Relaxed structures from a DFT study of the reaction GaCH3(g) → GaCH3* (adsorption of a growth species) on clean Ge(001)-2×1

They can include metastable forms and reference structures, such as a clean host or a free molecule. Learned potentials proposed many of the starting structures, and made any amorphous part.

A slab (CGaGe112H35), relaxed in r2SCAN+rVV10 with the first 64 atoms held:
149
Lattice="16.001 0 0 0 16.001 0 0 0 25" pbc="T T F"
H 2 0.829 6
H 6 0.829 6
H 10.001 0.829 6
H 14.001 0.829 6
H 2 3.171 6
H 6 3.171 6
H 10.001 3.171 6
H 14.001 3.171 6
H 2 4.829 6
H 6 4.829 6
H 10.001 4.829 6
H 14.001 4.829 6
H 2 7.171 6
H 6 7.171 6
H 10.001 7.171 6
H 14.001 7.171 6
H 2 8.83 6
H 6 8.83 6
H 10.001 8.83 6
H 14.001 8.83 6
H 2 11.172 6
H 6 11.172 6
H 10.001 11.172 6
H 14.001 11.172 6
H 2 12.83 6
H 6 12.83 6
H 10.001 12.83 6
H 14.001 12.83 6
H 2 15.172 6
H 6 15.172 6
H 10.001 15.172 6
H 14.001 15.172 6
Ge 2 2 7
Ge 6 2 7
Ge 10.001 2 7
Ge 14.001 2 7
Ge 2 6 7
Ge 6 6 7
Ge 10.001 6 7
Ge 14.001 6 7
Ge 2 10.001 7
Ge 6 10.001 7
Ge 10.001 10.001 7
Ge 14.001 10.001 7
Ge 2 14.001 7
Ge 6 14.001 7
Ge 10.001 14.001 7
Ge 14.001 14.001 7
Ge 0 2 8.414
Ge 4 2 8.414
Ge 8.001 2 8.414
Ge 12.001 2 8.414
Ge 0 6 8.414
Ge 4 6 8.414
Ge 8.001 6 8.414
Ge 12.001 6 8.414
Ge 0 10.001 8.414
Ge 4 10.001 8.414
Ge 8.001 10.001 8.414
Ge 12.001 10.001 8.414
Ge 0 14.001 8.414
Ge 4 14.001 8.414
Ge 8.001 14.001 8.414
Ge 12.001 14.001 8.414
Ge 4.018 0 9.825
Ge 15.938 -0.001 9.827
Ge 4.072 4 9.825
Ge 8.007 4.004 9.838
Ge 12.059 4.002 9.835
Ge 15.982 4.004 9.835
Ge 4.011 7.998 9.821
Ge 7.93 7.992 9.814
Ge 12.011 7.998 9.823
Ge 15.941 7.994 9.816
Ge 4.057 12.003 9.82
Ge 7.965 12.013 9.806
Ge 12.056 12.002 9.819
Ge 15.992 12.006 9.817
Ge 7.949 15.996 9.833
Ge 12.018 15.996 9.829
Ge 1.972 0.001 11.145
Ge 2.038 4 11.142
Ge 1.966 7.996 11.14
Ge 9.957 7.956 11.13
Ge 2.029 12.001 11.145
Ge 10.003 12.018 11.109
Ge 10.046 4.026 11.191
Ge 9.983 15.991 11.168
Ge 5.977 0.005 11.332
Ge 13.971 0.005 11.341
Ge 6.042 4.005 11.331
Ge 5.966 7.989 11.32
Ge 13.98 7.976 11.315
Ge 6.021 12.004 11.322
Ge 14.033 12.009 11.309
Ge 14.021 4.018 11.352
Ge 9.912 10.001 12.419
Ge 2.008 2 12.534
Ge 10.005 1.994 12.546
Ge 2.013 5.999 12.535
Ge 1.99 9.998 12.528
Ge 2.01 14.001 12.534
Ge 10.058 6.021 12.611
Ge 10.034 13.97 12.564
Ge 14.024 9.996 12.727
Ge 6.014 2.005 12.794
Ge 14.007 2.007 12.803
Ge 6.033 6.001 12.797
Ge 13.976 6.015 12.841
Ge 5.982 9.998 12.763
Ge 6.002 14.003 12.788
Ge 14.026 13.993 12.796
Ge 11.848 10 13.85
Ge 0.098 1.873 14.132
Ge 8.1 1.891 14.139
Ge 3.925 2.131 14.127
Ge 11.921 2.161 14.143
Ge 3.935 5.868 14.122
Ge 0.095 6.129 14.122
Ge 8.066 9.81 14.08
Ge 0.077 9.861 14.123
Ge 3.907 10.124 14.114
Ge 3.92 13.87 14.133
Ge 0.105 14.128 14.136
Ge 8.094 14.147 14.133
Ge 11.909 5.99 14.247
Ge 8.109 6.165 14.158
Ge 11.957 13.912 14.176
Ge 3.025 0.003 14.917
Ge 0.998 4.005 14.914
Ge 9.005 4.03 14.915
Ge 3.025 7.992 14.909
Ge 0.99 11.989 14.912
Ge 8.873 11.96 14.863
Ge 11.011 0.041 14.96
Ge 11.145 8.129 15.346
Ge 11.281 11.857 15.45
Ge 0.637 0.003 15.748
Ge 3.389 4.003 15.738
Ge 0.635 7.992 15.734
Ge 3.381 11.989 15.738
Ge 8.612 0.013 15.754
Ge 11.373 4.027 15.756
Ge 8.607 8.046 15.785
Ga 12.243 9.843 16.722
H 14.602 10.771 16.864
C 13.966 10.239 17.577
H 14.465 9.324 17.893
H 13.795 10.885 18.44

A slab (CGaGe112H35), relaxed in r2SCAN+rVV10 with the first 64 atoms held:
149
Lattice="16.001 0 0 0 16.001 0 0 0 25" pbc="T T F"
H 2 0.829 6
H 6 0.829 6
H 10.001 0.829 6
H 14.001 0.829 6
H 2 3.171 6
H 6 3.171 6
H 10.001 3.171 6
H 14.001 3.171 6
H 2 4.829 6
H 6 4.829 6
H 10.001 4.829 6
H 14.001 4.829 6
H 2 7.171 6
H 6 7.171 6
H 10.001 7.171 6
H 14.001 7.171 6
H 2 8.83 6
H 6 8.83 6
H 10.001 8.83 6
H 14.001 8.83 6
H 2 11.172 6
H 6 11.172 6
H 10.001 11.172 6
H 14.001 11.172 6
H 2 12.83 6
H 6 12.83 6
H 10.001 12.83 6
H 14.001 12.83 6
H 2 15.172 6
H 6 15.172 6
H 10.001 15.172 6
H 14.001 15.172 6
Ge 2 2 7
Ge 6 2 7
Ge 10.001 2 7
Ge 14.001 2 7
Ge 2 6 7
Ge 6 6 7
Ge 10.001 6 7
Ge 14.001 6 7
Ge 2 10.001 7
Ge 6 10.001 7
Ge 10.001 10.001 7
Ge 14.001 10.001 7
Ge 2 14.001 7
Ge 6 14.001 7
Ge 10.001 14.001 7
Ge 14.001 14.001 7
Ge 0 2 8.414
Ge 4 2 8.414
Ge 8.001 2 8.414
Ge 12.001 2 8.414
Ge 0 6 8.414
Ge 4 6 8.414
Ge 8.001 6 8.414
Ge 12.001 6 8.414
Ge 0 10.001 8.414
Ge 4 10.001 8.414
Ge 8.001 10.001 8.414
Ge 12.001 10.001 8.414
Ge 0 14.001 8.414
Ge 4 14.001 8.414
Ge 8.001 14.001 8.414
Ge 12.001 14.001 8.414
Ge 4.007 -0.001 9.819
Ge 7.937 0 9.822
Ge 12.022 0 9.833
Ge 15.939 0 9.824
Ge 4.031 3.996 9.815
Ge 7.994 3.997 9.814
Ge 12.08 4.005 9.837
Ge 15.983 4.005 9.838
Ge 3.997 8 9.816
Ge 7.937 8.001 9.811
Ge 12.037 8 9.827
Ge 15.941 8.001 9.827
Ge 4.032 12.004 9.815
Ge 7.994 12.005 9.814
Ge 12.079 11.996 9.836
Ge 15.984 11.997 9.838
Ge 1.968 -0.001 11.144
Ge 9.968 0.001 11.145
Ge 10.039 3.999 11.143
Ge 9.979 8.001 11.117
Ge 10.039 12.005 11.143
Ge 2.016 4.018 11.174
Ge 1.962 7.999 11.152
Ge 2.018 11.983 11.174
Ge 5.966 -0.001 11.315
Ge 13.979 0 11.346
Ge 6.018 3.963 11.268
Ge 5.967 8 11.292
Ge 6.019 12.037 11.268
Ge 14.037 4.024 11.377
Ge 13.984 8 11.358
Ge 14.036 11.976 11.377
Ge 1.999 1.995 12.531
Ge 10.009 2.004 12.539
Ge 10.012 6.018 12.515
Ge 10.01 9.985 12.514
Ge 1.999 14.005 12.535
Ge 10.009 14 12.542
Ge 2.025 6.02 12.559
Ge 2.022 9.979 12.557
Ge 5.948 5.954 12.68
Ge 5.946 10.045 12.682
Ge 5.986 1.996 12.768
Ge 14.026 2.004 12.816
Ge 5.986 14.004 12.767
Ge 14.026 13.996 12.814
Ge 14.041 6.039 12.877
Ge 14.038 9.961 12.877
Ge 8.013 6.033 13.983
Ge 8.013 9.963 13.985
Ge 8.068 1.858 14.108
Ge 3.916 2.131 14.119
Ge 11.922 2.128 14.137
Ge 3.937 5.926 14.062
Ge 3.933 10.075 14.062
Ge 3.918 13.869 14.122
Ge 11.924 13.875 14.138
Ge 8.068 14.138 14.108
Ge 0.117 1.876 14.156
Ge 11.868 5.904 14.176
Ge 0.171 6.19 14.23
Ge 0.169 9.811 14.229
Ge 11.864 10.099 14.175
Ge 0.115 14.123 14.158
Ge 3.032 -0.001 14.921
Ge 11.01 0 14.918
Ge 1.051 4.015 14.903
Ge 8.962 3.975 14.909
Ge 1.048 11.984 14.904
Ge 8.962 12.021 14.91
Ge 10.892 8 15.089
Ge 3.689 8 15.351
Ge 8.245 7.996 15.458
Ge 3.44 4.044 15.677
Ge 11.343 3.996 15.749
Ge 3.439 11.956 15.678
Ge 11.343 12.005 15.749
Ge 8.612 15.999 15.726
Ge 0.646 -0.001 15.764
Ge 0.93 8.001 15.906
Ga 5.823 8.026 16.719
C 6.095 8.051 18.664
H 7.003 8.587 18.937
H 6.188 7.015 19.001
H 5.231 8.499 19.155
